Relaxed structures: Fm-3m Xe(110) on F-43m YNiSb(110)

1 cell of Xe(110) on 1 of YNiSb(110), with [1-10] along [1-10]; the film is strained by +3.1% and +3.1% in the plane and −1.2% along its normal. The learned potential PET-MAD placed the film on the substrate, for up to three pairs of terminations. DFT then relaxed up to 6 Å on each side of the interface, with the rest of the substrate held and the rest of the film rigid, and the same atoms of each slab alone.

The interface (Ni10Sb10Xe9Y10), relaxed in r2SCAN+rVV10:
39
Lattice="4.4633 0 0 0 6.312 0 0 0 53.76" pbc="T T F"
Sb 2.232 0.065 6.868
Y 2.229 3.201 6.929
Ni 4.46 1.512 7.12
Sb 4.461 3.168 9.155
Ni 2.231 4.711 9.171
Y 0.001 6.306 9.178
Sb 2.232 0 11.404
Ni 0 1.578 11.404
Y 2.232 3.156 11.404
Y 0 0 13.636
Sb 0 3.156 13.636
Ni 2.232 4.734 13.636
Sb 2.232 0 15.867
Ni 0 1.578 15.867
Y 2.232 3.156 15.867
Y 0 0 18.099
Sb 0 3.156 18.099
Ni 2.232 4.734 18.099
Sb 2.232 0 20.331
Ni 0 1.578 20.331
Y 2.232 3.156 20.331
Sb 0.001 3.152 22.558
Ni 2.232 4.742 22.551
Y 0.001 6.304 22.557
Sb 2.233 0.026 24.793
Ni 0.001 1.525 24.783
Y 2.233 3.166 24.806
Ni 2.234 4.712 26.811
Y 0.002 0.035 26.971
Sb 0.002 3.183 27.115
Xe 2.236 0.061 29.721
Xe 0.015 3.268 31.657
Xe 2.285 0.15 33.88
Xe 0.065 3.323 36.008
Xe 2.296 0.167 38.146
Xe 0.065 3.323 40.283
Xe 2.283 0.16 42.476
Xe 0.057 3.329 44.662
Xe 2.289 0.171 46.861

The strained slab of Fm-3m Xe(110) alone (Xe9), relaxed in r2SCAN+rVV10:
9
Lattice="4.4633 0 0 0 6.312 0 0 0 30.72" pbc="T T F"
Xe 2.237 0.181 6.655
Xe 0.021 3.333 8.848
Xe 2.276 0.175 11.025
Xe 0.073 3.335 13.212
Xe 2.305 0.179 15.35
Xe 0.073 3.335 17.487
Xe 2.292 0.172 19.68
Xe 0.066 3.341 21.866
Xe 2.297 0.184 24.065
